Relaxed structures: CsAu2P

Films of CsAu2P were cut with (010) or (110) faces. Each has the bulk's composition, and bare surfaces. Indices refer to the conventional cell of the ordered crystal (Cmcm). The in-plane lattice was held at the bulk's, and all atoms relaxed.

The (010) surface of CsAu2P (Cmcm), 14.4 Å film, relaxed in HSE06 (VASP):
16
Lattice="7.6481 0 0 0 4.5846 0 0 0 24.4423" pbc="T T F"
Cs 1.912 0 6.5
Au 5.736 0 6.577
P 5.736 2.292 7.11
Au 3.843 2.292 8.529
Au 7.629 2.292 8.529
P 1.912 2.292 9.911
Au 1.912 0 10.468
Cs 5.736 0 10.737
Cs 1.912 2.292 13.705
Au 5.736 2.292 13.974
P 5.736 0 14.532
Au 0.019 0 15.914
Au 3.805 0 15.914
P 1.912 0 17.332
Au 1.912 2.292 17.865
Cs 5.736 2.292 17.942

The (010) surface of CsAu2P (Cmcm), 14.4 Å film, relaxed in PBEsol (VASP):
16
Lattice="7.4938 0 0 0 4.54 0 0 0 24.4423" pbc="T T F"
Cs 1.873 0 6.669
Au 5.62 0 6.651
P 5.62 2.27 7.174
Au 3.766 2.27 8.616
Au 7.475 2.27 8.616
P 1.873 2.27 10.019
Au 1.873 0 10.581
Cs 5.62 0 10.728
Cs 1.873 2.27 13.714
Au 5.62 2.27 13.861
P 5.62 0 14.424
Au 0.019 0 15.826
Au 3.728 0 15.826
P 1.873 0 17.269
Au 1.873 2.27 17.791
Cs 5.62 2.27 17.773

The (010) surface of CsAu2P (Cmcm), 14.4 Å film, relaxed in r2SCAN (VASP):
16
Lattice="7.5472 0 0 0 4.5652 0 0 0 24.4423" pbc="T T F"
Cs 1.887 0 6.541
Au 5.66 0 6.581
P 5.66 2.283 7.116
Au 3.79 2.283 8.561
Au 7.531 2.283 8.561
P 1.887 2.283 9.972
Au 1.887 0 10.544
Cs 5.66 0 10.725
Cs 1.887 2.283 13.718
Au 5.66 2.283 13.898
P 5.66 0 14.471
Au 0.016 0 15.882
Au 3.757 0 15.882
P 1.887 0 17.326
Au 1.887 2.283 17.861
Cs 5.66 2.283 17.901

The (110) surface of CsAu2P (Cmcm), 8.7 Å film, relaxed in HSE06 (VASP):
16
Lattice="7.6481 0 0 0 7.7391 0 0 0 20.4812" pbc="T T F"
Cs 5.736 1.155 6.318
Au 1.912 1.225 6.925
P 5.736 4.471 7.593
Au 3.881 5.906 7.773
Au 7.592 5.906 7.773
P 1.912 7.108 8.245
Cs 1.912 3.541 9.827
Au 5.736 3.971 9.894
Au 1.912 7.322 10.587
Cs 5.736 0.014 10.654
P 5.736 4.186 12.236
Au 0.057 5.387 12.709
Au 3.767 5.387 12.709
P 1.912 6.822 12.888
Au 5.736 2.329 13.556
Cs 1.912 2.399 14.163

The (110) surface of CsAu2P (Cmcm), 8.7 Å film, relaxed in PBEsol (VASP):
16
Lattice="7.4938 0 0 0 7.5619 0 0 0 20.4812" pbc="T T F"
Cs 5.62 1.035 6.366
Au 1.873 1.279 7.036
P 5.62 4.342 7.532
Au 3.801 5.78 7.832
Au 7.44 5.78 7.832
P 1.873 6.987 8.346
Au 5.62 3.838 9.817
Cs 1.873 3.445 9.858
Cs 5.62 0.028 10.623
Au 1.873 7.197 10.665
P 5.62 4.048 12.136
Au 0.054 5.255 12.649
Au 3.693 5.255 12.649
P 1.873 6.692 12.949
Au 5.62 2.194 13.445
Cs 1.873 2.438 14.115

The (110) surface of CsAu2P (Cmcm), 8.7 Å film, relaxed in r2SCAN (VASP):
16
Lattice="7.5472 0 0 0 7.6819 0 0 0 20.4812" pbc="T T F"
Cs 5.66 1.088 6.326
Au 1.887 1.31 6.962
P 5.66 4.442 7.596
Au 3.824 5.894 7.804
Au 7.496 5.894 7.804
P 1.887 7.127 8.272
Cs 1.887 3.507 9.844
Au 5.66 3.889 9.878
Cs 5.66 0.021 10.637
Au 1.887 7.321 10.603
P 5.66 4.083 12.209
Au 0.051 5.316 12.677
Au 3.723 5.316 12.677
P 1.887 6.768 12.885
Au 5.66 2.218 13.519
Cs 1.887 2.44 14.156
